Relaxed crystal structures

SrAl2Te2Se2 (Cccm), relaxed in r2SCAN+rVV10:
{"group": "Cccm", "cell": {"a": 6.496, "b": 11.502, "c": 11.281}, "sites": [["Sr", "4a", 0, 0, 0.25], ["Al", "8l", 0.0169, 0.2553, 0], ["Te", "8l", 0.2449, 0.9217, 0], ["Se", "8k", 0.25, 0.25, 0.1651]]}
